Relaxed structures: amorphous Al80La20 oxynitride with 32% N

A learned potential made each cell by melting and quenching, and DFT then relaxed it at 0 K.

A cell of the glass, with its volume free (Al35La9N18O39), relaxed in r2SCAN+rVV10:
101
Lattice="10.7964 0 0 0 10.7964 0 0 0 10.7964" pbc="T T T"
La 3.266 4.248 0.07
O 4.441 8.642 0.105
Al 4.913 1.398 0.16
O 10.709 8.457 0.293
O 8.492 6.432 0.393
La 2.035 9.475 0.434
N 5.275 5.697 0.91
N 7.621 3.496 1.121
Al 5.495 9.727 1.097
N 9.762 1.29 1.186
Al 0.865 1.634 1.23
O 1.127 3.385 1.294
Al 0.631 5.066 1.309
La 9.248 9.725 1.548
O 4.4 0.274 1.556
O 4.674 2.816 1.744
Al 8.419 5.162 1.75
Al 5.975 4.188 1.786
O 2.077 5.887 1.893
Al 8.369 1.962 2.144
N 6.279 8.614 2.271
O 10.058 5.41 2.364
Al 5.869 6.79 2.356
O 0.563 9.273 2.627
O 7.587 0.37 2.711
N 1.918 1.168 2.651
Al 3.78 1.504 2.767
N 7.021 5.431 2.944
Al 2.958 5.71 3.377
O 4.482 6.561 3.435
O 9.052 2.633 3.624
Al 7.054 9.67 3.582
Al 1.28 10.5 3.631
O 2.741 4.062 3.947
La 10.743 7.362 3.95
O 8.587 8.633 3.936
La 0.64 2.811 4.084
O 2.869 10.061 4.264
N 4.336 1.67 4.519
O 0.029 0.487 4.643
O 2.176 6.744 4.603
Al 6.818 5.172 4.731
O 5.374 4.136 5.05
La 4.286 8.27 4.968
O 0.264 4.998 5.215
Al 8.503 2.494 5.263
N 6.339 9.452 5.265
Al 3.148 0.586 5.425
Al 5.701 2.394 5.428
Al 3.478 3.372 5.439
O 7.141 1.425 5.455
Al 7.853 8.131 5.611
O 0.63 8.978 5.57
N 7.96 4.151 5.749
O 6.606 6.702 5.686
O 2.187 2.064 5.898
Al 9.477 5.029 6.037
Al 1.723 5.747 6.004
Al 10.267 10.291 5.984
O 9.291 6.848 6.056
Al 7.106 10.677 6.385
O 9.618 2.026 6.545
O 3.098 4.795 6.5
N 8.639 9.639 6.668
O 2.939 10.249 6.83
O 4.789 2.704 6.967
O 4.03 7.421 7.184
Al 1.517 8.996 7.178
N 1.203 6.966 7.324
La 5.322 5.338 7.418
Al 10.222 6.635 7.679
N 10.034 4.755 7.792
O 0.188 10.12 7.754
N 6.3 0.414 7.94
Al 9.265 3.036 7.952
Al 9.402 9.381 8.344
La 1.869 1.367 8.375
Al 5.078 1.795 8.438
Al 2.692 7.05 8.361
La 4.707 9.485 8.521
N 9.232 7.586 8.887
O 2.33 8.714 8.892
O 2.108 3.646 9
O 8.056 2.326 9.138
Al 0.466 4.268 9.13
O 7.252 4.994 9.069
O 10.511 2.566 9.168
O 6.21 7.459 9.316
Al 7.363 0.664 9.372
N 3.868 0.773 9.478
O 3.711 6.168 9.47
Al 7.724 6.616 9.551
O 8.944 10.626 9.571
N 5.447 2.868 9.898
Al 7.115 3.55 10.089
Al 10.095 1.144 10.186
N 0.426 5.567 10.377
N 1.03 0.584 10.5
Al 4.952 6.964 10.482
Al 10.117 6.98 10.464
O 6.394 0.121 10.789

A cell of the glass, with its volume free (Al36La9N19O39), relaxed in r2SCAN+rVV10:
103
Lattice="10.8959 0 0 0 10.8959 0 0 0 10.8959" pbc="T T T"
Al 9.162 2.116 0.05
Al 2.92 9.843 0.012
O 9.096 0.282 0.291
La 7.905 7.125 0.315
La 6.692 10.815 0.295
N 1.49 5.959 0.415
O 7.477 2.324 0.704
N 9.758 3.891 0.803
N 5.35 4.308 0.872
Al 3.708 3.349 1.3
O 6.657 8.763 1.272
Al 0.095 5.238 1.464
N 4.394 6.74 1.463
N 3.905 9.86 1.537
O 4.612 1.954 1.771
Al 5.012 8.443 1.845
Al 2.653 6.188 1.88
O 9.854 6.566 1.957
La 0.272 0.654 2.137
O 3.064 4.525 2.434
Al 5.491 5.499 2.428
O 7.149 6.175 2.373
Al 4.243 0.452 2.636
O 6.223 0.232 2.742
Al 9.635 3.487 2.741
O 2.422 0.89 2.842
O 0.351 4.161 2.88
La 6.635 2.434 3.124
N 1.515 6.954 3.094
Al 10.769 7.749 3.152
N 9.137 1.824 3.264
Al 8.6 6.178 3.322
O 0.207 9.513 3.315
O 5.207 8.38 3.598
O 8.798 4.548 3.996
O 5.635 4.727 3.986
La 7.211 9.291 4.097
La 3.004 8.532 4.216
N 9.222 7.593 4.257
O 4.262 0.763 4.505
Al 2.383 1.043 4.611
O 0.537 1.051 4.59
La 1.761 4.9 4.598
Al 9.769 1.51 4.976
Al 0.328 10.107 5.028
O 3.35 6.516 5.082
O 2.794 2.538 5.514
O 6.001 2.736 5.595
O 2.106 10.405 5.568
Al 6.073 4.588 5.672
O 9.561 10.657 5.666
Al 9.165 4.509 5.905
Al 10.001 7.417 5.915
O 0.507 8.539 5.866
Al 4.544 1.779 6.008
O 6.603 9.109 6.142
N 10.541 5.685 6.245
N 9.544 2.697 6.327
N 7.558 4.899 6.706
Al 3.567 6.266 6.763
O 5.007 5.261 6.958
O 5.122 0.464 7.18
Al 2.428 3.088 7.205
N 2.326 4.948 7.181
O 9.156 8.233 7.31
Al 9.195 10.023 7.326
O 3.765 7.838 7.523
Al 6.259 10.04 7.518
La 7.328 2.335 7.643
Al 0.741 5.696 7.73
N 4.115 2.643 7.794
La 1.86 9.492 7.81
Al 10.439 2.397 7.919
O 7.784 10.867 7.922
N 1.266 2.077 8.111
Al 4.597 4.267 8.369
Al 7.167 5.627 8.414
O 10.533 10.418 8.417
N 0.719 7.336 8.658
Al 4.402 1.083 8.758
Al 9.775 7.509 8.833
Al 4.733 8.018 9.02
O 6.299 4.07 9.114
O 5.606 9.546 9.078
N 9.177 2.722 9.204
O 0.443 4.575 9.167
N 8.816 5.943 9.281
N 5.934 6.696 9.522
N 3.02 0.233 9.593
O 3.638 5.099 9.642
Al 1.796 1.602 9.795
O 5.729 1.626 9.8
Al 9.673 4.409 9.838
Al 1.966 4.615 10.107
O 3.213 8.226 10.06
O 9.397 8.67 10.152
Al 10.381 10.25 10.213
Al 1.494 7.563 10.301
O 0.423 1 10.712
Al 6.215 3.116 10.677
Al 4.859 5.827 10.76
O 1.077 9.3 10.848
O 2.448 3.041 10.856

A cell of the glass, with its volume free (Al35La9N18O39), relaxed in r2SCAN+rVV10:
101
Lattice="10.9173 0 0 0 10.9173 0 0 0 10.9173" pbc="T T T"
O 10.484 9.87 0.009
N 9.715 4.126 0.198
La 8.381 7.924 0.477
O 2.896 0.465 0.56
La 7.286 3.124 0.572
O 0.007 6.977 0.626
N 4.758 6.051 0.936
O 5.452 9.251 1.058
Al 9.571 10.906 1.153
Al 10.141 5.503 1.316
La 1.556 9.107 1.387
O 6.263 0.947 1.626
O 1.704 2.827 1.646
O 4.595 2.902 1.636
Al 1.901 4.583 1.627
Al 3.089 1.813 1.666
Al 4.792 7.698 1.697
O 8.229 9.907 1.678
Al 4.777 4.714 2.13
N 8.77 6.241 2.179
Al 6.56 10.166 2.169
O 10.686 0.322 2.493
O 0.433 4.997 2.53
O 6.491 4.463 2.603
O 3.275 7.951 2.595
O 6.157 7.362 2.73
O 3.156 4.776 2.846
Al 5.365 1.777 2.907
Al 7.258 6.012 3.127
O 0.002 8.737 3.087
O 3.678 1.147 3.221
La 10.685 2.584 3.203
N 6.216 9.923 3.902
Al 0.265 10.269 4.047
La 10.214 6.932 4.16
O 2.135 9.662 4.22
Al 2.867 7.979 4.339
Al 6.19 8.168 4.316
O 1.198 1 4.545
N 6.131 1.954 4.543
Al 2.871 0.305 4.585
N 7.567 6.917 4.743
O 9.349 1.792 4.792
O 5.063 4.861 5.008
La 2.338 4.505 5.066
N 1.605 6.824 5.111
Al 5.898 0.153 5.209
N 4.6 7.897 5.325
Al 7.785 1.818 5.408
O 10.893 3.847 5.419
O 10.222 10.075 5.533
Al 5.755 3.416 5.674
N 4.153 0.047 5.971
Al 4.881 6.226 6.12
O 7.46 0.229 6.206
O 7.403 3.241 6.446
Al 7.807 6.804 6.477
O 2.343 2.321 6.642
La 0.136 1.531 6.676
Al 4.279 9.179 6.678
Al 8.9 10.077 6.711
O 9.465 6.07 6.779
O 3.371 5.719 6.879
O 4.795 2.977 7.035
Al 10.401 4.546 6.987
Al 1.858 6.775 6.97
Al 3.864 1.479 7.152
O 6.296 6.212 7.267
O 2.832 8.43 7.325
N 8.359 8.388 7.376
O 1.099 5.024 7.5
O 5.428 9.368 8.003
Al 9.828 7.373 8.054
N 9.605 0.102 8.166
Al 7.605 3.154 8.21
N 9.538 3.514 8.334
N 0.689 7.462 8.425
La 2.9 3.838 8.55
Al 6.943 8.696 8.572
Al 2.04 8.654 8.847
N 3.797 1.347 8.968
O 7.033 1.7 9.078
Al 6.09 5.85 9.074
O 4.382 5.499 9.227
O 1.587 10.282 9.173
Al 8.301 0.523 9.401
Al 10.851 0.018 9.515
N 0.777 1.77 9.532
N 7.176 4.444 9.475
O 9.268 6.563 9.49
Al 8.974 4.87 9.577
O 6.651 7.389 9.701
O 7.447 9.938 9.744
Al 2.308 0.883 9.822
Al 10.247 2.673 10.084
La 5.243 10.86 10.134
Al 1.025 6.722 10.161
N 2.58 7.813 10.384
Al 3.59 6.284 10.57
O 2.022 5.213 10.812
N 9.109 1.353 10.891

A cell of the glass, with its volume free (Al36La8N18O39), relaxed in r2SCAN+rVV10:
101
Lattice="10.7994 0 0 0 10.7994 0 0 0 10.7994" pbc="T T T"
Al 5.44 7.449 0.119
N 0.041 4.181 0.28
O 1.024 9.252 0.322
O 6.201 1.084 0.357
Al 10.587 10.52 0.461
O 7.233 7.6 0.597
La 3.309 10.512 0.571
O 0.639 1.253 1.059
O 4.23 6.587 1.054
La 4.41 4.154 1.324
O 9.15 10.169 1.422
O 8.426 5.014 1.504
O 4.206 1.554 1.932
Al 6.024 1.406 2.022
La 1.572 7.274 2.05
Al 10.739 4.558 2.138
O 1.802 4.515 2.306
O 6.583 2.955 2.523
Al 4.755 6.88 2.728
O 2.736 9.495 2.668
Al 8.104 3.852 2.791
O 5.423 8.475 2.838
O 6.919 0.186 2.898
Al 0.323 1.735 2.859
O 5.771 5.515 2.894
N 9.856 3.072 2.967
La 8.001 6.938 2.968
N 10.529 6.212 3.092
Al 8.793 10.509 3.137
O 10.518 0.205 3.432
Al 3.546 1.703 3.576
O 3.263 6.644 3.556
O 3.88 3.495 3.699
Al 4.204 9.457 3.654
Al 2.147 3.944 3.914
N 1.792 2.061 4.048
O 8.852 8.943 4.067
N 4.524 0.396 4.405
N 7.877 4.637 4.482
Al 6.428 0.472 4.697
O 8.348 0.482 4.781
Al 0.129 6.14 4.935
La 5.585 4.221 5.114
La 0.657 9.742 5.135
Al 3.033 7.159 5.212
O 1.299 7.521 5.197
La 8.985 2.638 5.331
O 1.46 4.86 5.271
O 6.816 7.161 5.296
N 3.979 8.72 5.357
Al 8.308 9.647 5.614
O 6.391 1.86 5.895
Al 7.9 5.867 5.933
Al 1.869 1.97 6.017
Al 5.696 8.299 6.039
Al 3.843 10.471 6.024
O 3.762 5.865 6.144
N 6.576 9.917 6.063
N 9.645 6.263 6.266
O 0.228 2.423 6.369
N 2.108 0.201 6.485
O 9.634 9.732 6.741
Al 2.485 4.869 6.994
N 2.891 3.032 7.141
N 6.683 5.126 7.227
Al 6.247 0.581 7.274
O 9.046 3.366 7.614
O 5.128 7.779 7.667
Al 0.076 3.418 7.785
N 4.522 10.766 7.77
Al 5.228 6.001 8.039
Al 10.251 6.308 7.989
N 0.874 5.058 8.144
Al 2.678 0.25 8.239
Al 7.865 4.457 8.445
Al 9.576 9.269 8.419
O 3.726 5.172 8.509
N 7.356 0.996 8.639
O 0.022 7.985 8.569
Al 4.473 9.106 8.655
Al 3.573 3.411 8.835
Al 8.894 1.992 8.934
O 8.076 8.482 8.882
O 2.632 9.243 8.877
O 10.676 2.252 9.135
N 8.948 5.76 9.292
O 6.022 6.321 9.647
O 2.252 1.104 9.713
Al 7.705 6.992 9.738
Al 1.372 8.255 9.672
O 9.802 10.529 9.654
Al 6.484 2.181 9.825
O 4.978 3.032 9.786
N 7.937 3.28 9.962
Al 1.28 5.067 9.997
O 2.414 3.648 10.234
N 4.997 9.111 10.385
Al 1.03 2.437 10.501
O 1.662 6.72 10.463
La 7.368 9.991 10.635
Al 9.076 4.517 10.734

A cell of the glass, with its volume free (Al36La9N19O39), relaxed in r2SCAN+rVV10:
103
Lattice="10.9262 0 0 0 10.9262 0 0 0 10.9262" pbc="T T T"
N 0.986 7.509 0.016
Al 0.744 0.985 0.225
N 4.211 7.466 0.189
Al 3.184 0.633 0.259
La 8.777 6.196 0.45
Al 5.774 8.481 0.476
O 8.454 3.615 0.818
O 2.688 9.918 0.762
O 7.393 0.936 1.038
O 10.65 10.736 0.953
O 1.984 1.843 1.11
N 3.44 4.857 1.292
O 7.192 7.74 1.338
Al 5.292 4.991 1.386
Al 5.751 0.365 1.559
Al 3.608 6.647 1.813
Al 0.673 7.291 1.812
O 5.405 9.592 1.754
O 4.108 0.889 1.932
N 0.027 5.575 1.861
O 5.934 3.517 2.098
Al 7.657 3.878 2.386
O 2.313 7.554 2.64
Al 10.717 10.138 2.607
La 3.405 2.895 2.691
O 10.572 8.389 2.71
Al 7.984 1.088 2.785
N 5.181 6.367 2.91
Al 6.942 7.083 2.954
N 8.194 5.518 3.108
La 3.42 9.832 3.07
O 6.359 0.619 3.259
Al 10.239 5.142 3.436
N 9.263 10.915 3.38
O 8.26 2.703 3.554
O 1.162 10.332 3.739
O 2.954 4.799 4.171
O 0.016 3.809 4.413
Al 4.456 5.621 4.421
N 7.69 7.942 4.486
Al 8.581 9.696 4.504
O 2.131 2.251 4.863
Al 8.446 6.248 4.871
O 10.238 6.324 4.873
Al 5.885 0.699 4.962
Al 1.665 3.976 5.034
La 0.827 8.159 5.04
N 4.173 0.027 5.26
N 5.992 2.493 5.302
Al 7.698 3.153 5.291
La 10.801 1.208 5.37
O 7.171 10.402 5.472
O 9.933 9.643 5.752
Al 6.912 8.722 5.976
Al 3.049 1.278 6.075
N 8.051 4.921 6.102
N 5.084 5.352 6.064
O 8.65 2.045 6.28
O 5.291 8.4 6.313
N 2.848 7.952 6.38
Al 5.139 3.436 6.521
Al 3.936 9.546 6.473
O 1.636 4.785 6.561
O 1.801 0.191 6.784
O 3.568 2.809 7.024
Al 4.582 6.876 7.067
Al 6.644 5.316 7.244
La 10.287 4.681 7.328
O 8.065 8.55 7.289
O 0.18 2.433 7.396
Al 9.559 9.538 7.501
Al 8.068 1.443 7.835
Al 2.817 4.331 7.787
O 6.033 3.827 7.996
Al 2.216 7.223 7.972
O 0.528 6.72 8.148
O 4.011 10.369 8.052
O 9.054 0.069 8.295
N 6.148 6.748 8.3
O 0.202 9.347 8.315
O 6.466 0.962 8.362
Al 1.962 10.265 8.391
N 3.491 5.941 8.481
Al 1.046 2.1 8.865
Al 7.359 8.029 8.857
O 2.473 8.642 9.027
O 8.362 2.648 9.103
O 1.972 3.566 9.096
Al 5.415 10.691 9.097
Al 10.881 7.879 9.413
N 1.846 0.641 9.685
O 10.003 4.828 9.747
Al 4.956 6.233 9.737
N 9.047 8.009 9.726
N 6.428 9.312 9.861
La 6.265 2.896 10.137
O 10.778 2.248 10.325
Al 9.403 3.291 10.314
O 4.871 0.737 10.549
La 8.646 10.3 10.55
N 6.146 5.221 10.747
Al 2.614 8.421 10.758
La 1.434 4.934 10.901
